Relaxed point defects in Cs2Ti4O9 (C2/m)

Each is one defect in a periodic cell, named by the atoms that it adds and removes. Nearby atoms may have rearranged, and its site needn't be the most stable one. Unless it was free, the lattice is the bulk crystal's, which may come from another functional.

Ti in place of one Cs atom (Cs11O54Ti25, charge +3), loosely relaxed in r2SCAN:
90
Lattice="0 11.4605 0 10.2584 5.7303 -0.0421 3.6359 0 -11.5162" pbc="T T T"
O 7.451 5.725 -11.236
O 7.477 9.564 -11.243
O 7.48 13.364 -11.241
Cs 5.087 3.81 -10.582
Cs 5.097 7.65 -10.572
Cs 5.016 11.465 -10.378
Ti 10.391 7.747 -10.1
O 12.419 11.468 -10.085
Ti 10.372 15.177 -10.137
Ti 10.716 11.464 -9.872
O 10.042 5.722 -9.782
O 12.161 7.172 -9.772
O 10.195 9.545 -9.826
O 10.19 13.378 -9.828
O 12.139 15.727 -9.758
Ti 7.978 5.731 -9.572
Ti 8.07 9.602 -9.603
Ti 8.072 13.321 -9.598
O 8.532 3.817 -9.284
O 8.52 7.644 -9.293
O 8.43 11.462 -9.212
O 6.275 5.726 -8.754
Ti 11.532 5.722 -8.677
O 6.373 9.513 -8.741
O 6.377 13.415 -8.738
O 10.735 11.46 -7.843
O 10.735 7.202 -7.652
O 10.769 15.784 -7.553
Cs 2.687 3.689 -7.527
Cs 2.681 7.779 -7.526
O 8.471 5.731 -7.401
O 8.644 9.52 -7.383
O 8.658 13.411 -7.379
Ti 9.089 11.466 -7.173
Ti 9.03 3.856 -7.107
Ti 9.011 7.624 -7.126
Ti 6.45 5.73 -6.926
Ti 6.486 9.568 -6.923
Ti 6.49 13.363 -6.92
O 6.924 3.827 -6.692
O 6.918 7.637 -6.696
O 6.933 11.464 -6.699
O 4.781 1.921 -6.252
O 4.779 9.545 -6.251
O 4.724 5.732 -6.246
O 9.17 7.627 -5.298
O 9.196 11.461 -5.303
O 9.17 15.293 -5.282
O 7.015 5.732 -4.889
O 7.056 9.549 -4.888
O 7.054 13.372 -4.886
Ti 7.43 3.822 -4.572
Ti 7.434 7.641 -4.577
Ti 7.472 11.461 -4.585
Ti 4.856 5.737 -4.37
Cs 11.391 5.729 -4.415
Ti 4.881 9.583 -4.367
Ti 4.879 13.331 -4.367
O 5.372 11.459 -4.184
O 5.361 3.818 -4.141
O 5.363 7.645 -4.145
Cs 11.192 9.533 -3.938
Cs 11.194 13.384 -3.947
O 3.245 1.928 -3.703
O 3.216 5.735 -3.712
O 3.246 9.533 -3.702
O 7.603 3.817 -2.813
O 7.601 7.644 -2.812
O 7.611 11.458 -2.804
O 5.518 5.731 -2.351
O 5.553 9.551 -2.335
O 5.55 13.366 -2.34
Ti 5.727 3.808 -2.058
Ti 5.743 7.65 -2.036
Ti 5.816 11.458 -1.9
Ti 3.264 1.875 -1.658
O 3.833 3.817 -1.697
Ti 3.273 5.734 -1.67
O 3.837 7.643 -1.692
Ti 3.263 9.581 -1.661
O 3.843 11.46 -1.697
O 1.565 5.737 -1.466
O 1.56 1.884 -1.446
O 1.559 9.572 -1.447
Cs 8.969 5.729 -1.203
Cs 8.819 9.565 -1.034
Cs 8.819 13.35 -1.049
O 6.543 3.833 -0.382
O 6.535 7.623 -0.358
O 6.489 11.459 -0.268

Ti in place of one Cs atom (Cs11O54Ti25, charge +2, atomic moments summing to 0.9 μB), relaxed in r2SCAN:
90
Lattice="0 11.4605 0 10.2584 5.7303 -0.0421 3.6359 0 -11.5162" pbc="T T T"
O 7.436 5.727 -11.239
O 7.478 9.561 -11.242
O 7.481 13.369 -11.24
Cs 5.103 3.812 -10.574
Cs 5.108 7.652 -10.572
Cs 5.013 11.465 -10.369
Ti 10.415 7.705 -10.088
O 12.405 11.462 -10.083
Ti 10.411 15.215 -10.111
O 10.019 5.729 -9.871
Ti 10.697 11.462 -9.869
O 12.191 7.219 -9.834
O 10.178 9.543 -9.823
O 10.177 13.379 -9.827
O 12.191 15.675 -9.831
Ti 8.004 5.731 -9.585
Ti 8.092 9.591 -9.604
Ti 8.095 13.334 -9.601
O 8.518 3.814 -9.257
O 8.504 7.649 -9.266
O 8.431 11.463 -9.205
O 6.285 5.728 -8.753
Ti 11.557 5.714 -8.696
O 6.376 9.519 -8.737
O 6.381 13.41 -8.735
O 10.735 11.46 -7.83
Cs 2.681 3.676 -7.553
O 10.742 7.233 -7.622
Cs 2.68 7.787 -7.555
O 10.761 15.722 -7.566
O 8.484 5.731 -7.393
O 8.642 9.526 -7.369
O 8.65 13.402 -7.367
Ti 9.087 11.465 -7.17
Ti 9.042 3.851 -7.116
Ti 9.036 7.622 -7.127
Ti 6.458 5.732 -6.932
Ti 6.492 9.563 -6.926
Ti 6.493 13.364 -6.923
O 6.915 3.826 -6.685
O 6.91 7.638 -6.687
O 6.93 11.463 -6.69
O 4.779 1.918 -6.25
O 4.726 5.731 -6.248
O 4.778 9.548 -6.249
O 9.166 7.627 -5.277
O 9.195 11.462 -5.293
O 9.166 15.294 -5.27
O 7.012 5.732 -4.882
O 7.053 9.552 -4.879
O 7.052 13.371 -4.878
Ti 7.431 3.823 -4.576
Ti 7.434 7.641 -4.579
Ti 7.47 11.462 -4.581
Cs 11.408 5.729 -4.474
Ti 4.854 5.735 -4.375
Ti 4.881 9.58 -4.367
Ti 4.879 13.338 -4.366
O 5.369 11.461 -4.178
O 5.354 3.819 -4.145
O 5.355 7.644 -4.148
Cs 11.184 9.531 -3.929
Cs 11.185 13.388 -3.934
O 3.241 1.929 -3.703
O 3.21 5.735 -3.718
O 3.242 9.535 -3.704
O 7.598 3.813 -2.811
O 7.597 7.649 -2.81
O 7.612 11.46 -2.798
O 5.51 5.732 -2.347
O 5.543 9.556 -2.335
O 5.542 13.365 -2.337
Ti 5.738 3.812 -2.038
Ti 5.746 7.649 -2.027
Ti 5.812 11.46 -1.904
Ti 3.266 1.881 -1.655
O 3.823 3.819 -1.699
Ti 3.271 5.733 -1.674
O 3.825 7.644 -1.695
Ti 3.266 9.58 -1.658
O 3.836 11.462 -1.695
O 1.559 5.735 -1.471
O 1.56 1.894 -1.442
O 1.56 9.569 -1.445
Cs 8.958 5.73 -1.195
Cs 8.801 9.563 -1.008
Cs 8.802 13.355 -1.015
O 6.532 3.829 -0.384
O 6.526 7.636 -0.368
O 6.479 11.459 -0.27
